Relaxed structures: PbGeO3/PbTiO3 on CaTiO3(001)

Each layer is strained to the substrate's lattice, and an alloy is one ordered cell. In a superlattice, the layers' middles were held while the interfaces relaxed.

A superlattice of the two layers (Ge11O72Pb24Ti13), relaxed in r2SCAN:
120
Lattice="5.401 0 0 0 5.401 0 0 -0.0039 47.5781" pbc="T T T"
Pb 2.7 0.013 1.946
Pb 5.4 2.711 1.946
O 0.002 5.392 1.931
O 2.699 2.695 1.965
Ge 0 0.002 3.853
O 1.355 1.339 3.856
O 4.055 1.348 3.852
Ge 2.7 2.704 3.859
O 1.342 4.044 3.857
O 4.05 4.053 3.853
Pb 2.7 0.006 5.793
Pb 0 2.706 5.793
O 2.704 2.696 5.79
O 5.397 5.398 5.794
Ge 0 0 7.72
O 4.049 1.348 7.724
O 1.348 1.353 7.716
Ge 2.7 2.7 7.72
O 4.053 4.048 7.724
O 1.352 4.053 7.716
O 0.006 0 9.65
Pb 2.701 0.001 9.65
Pb 0 2.701 9.65
O 2.695 2.7 9.65
Ge 0 0 11.58
O 4.049 1.348 11.576
O 1.348 1.353 11.584
Ge 2.7 2.7 11.58
O 4.053 4.048 11.576
O 1.352 4.053 11.584
Pb 2.7 -0.001 13.51
O 5.395 0 13.51
Pb 0 2.7 13.51
O 2.706 2.701 13.51
Ge 0 0 15.443
O 4.047 1.346 15.445
O 1.347 1.354 15.44
Ge 2.701 2.7 15.443
O 4.055 4.047 15.445
O 1.354 4.055 15.44
O 0.002 0 17.372
Pb 2.701 0 17.369
Pb 0 2.7 17.369
O 2.699 2.701 17.372
Ge 0 0 19.311
O 1.379 1.322 19.313
O 4.08 1.379 19.311
Ge 2.701 2.7 19.311
O 1.322 4.022 19.313
O 4.022 4.079 19.311
Pb 2.701 0 21.217
O 5.4 0 21.214
Pb 0 2.7 21.217
O 2.702 2.7 21.214
Ti 0 0 23.268
O 3.906 1.205 23.268
O 1.205 1.495 23.267
Ti 2.701 2.7 23.268
O 4.196 3.906 23.269
O 1.495 4.196 23.267
O 0.001 0 25.278
Pb 2.701 -0.001 25.269
Pb 0 2.7 25.269
O 2.7 2.7 25.278
Ti 0 -0.001 27.31
O 1.522 1.178 27.309
O 4.223 1.521 27.307
Ti 2.701 2.7 27.31
O 1.179 3.879 27.309
O 3.879 4.222 27.307
Pb 2.701 -0.001 29.332
O 5.399 -0.001 29.335
Pb 0 2.699 29.332
O 2.703 2.699 29.335
Ti 0 -0.002 31.364
O 3.878 1.176 31.367
O 1.177 1.522 31.362
Ti 2.7 2.699 31.364
O 4.224 3.876 31.367
O 1.523 4.222 31.362
O 0.004 -0.002 33.391
Pb 2.7 -0.002 33.391
Pb 0.001 2.699 33.391
O 2.696 2.699 33.391
Ti 0 -0.002 35.418
O 1.523 1.175 35.42
O 4.224 1.521 35.415
Ti 2.7 2.698 35.418
O 1.177 3.876 35.42
O 3.878 4.222 35.415
Pb 2.701 -0.002 37.444
O 5.397 -0.002 37.444
O 2.705 2.698 37.444
Pb 5.4 2.698 37.444
Ti 0.001 -0.004 39.473
O 3.879 1.177 39.473
O 1.178 1.519 39.469
Ti 2.7 2.697 39.468
O 4.221 3.878 39.473
O 1.52 4.219 39.469
Pb 2.702 0.005 41.501
O 2.696 2.693 41.496
Pb 5.4 2.705 41.501
O 0.004 5.395 41.503
Ti 0.002 0.011 43.528
O 1.522 1.165 43.522
O 4.215 1.502 43.52
Ti 2.698 2.712 43.511
O 1.177 3.865 43.521
O 3.886 4.203 43.518
O 2.7 2.689 45.539
Pb 2.7 0.015 45.56
Pb 5.399 2.712 45.56
O 0.001 5.388 45.561
Ge 0 -0.002 47.512
O 1.31 1.335 47.519
O 4.055 1.299 47.521
Ti 2.699 2.702 47.517
O 4.096 4.049 47.521
O 1.342 4.085 47.52
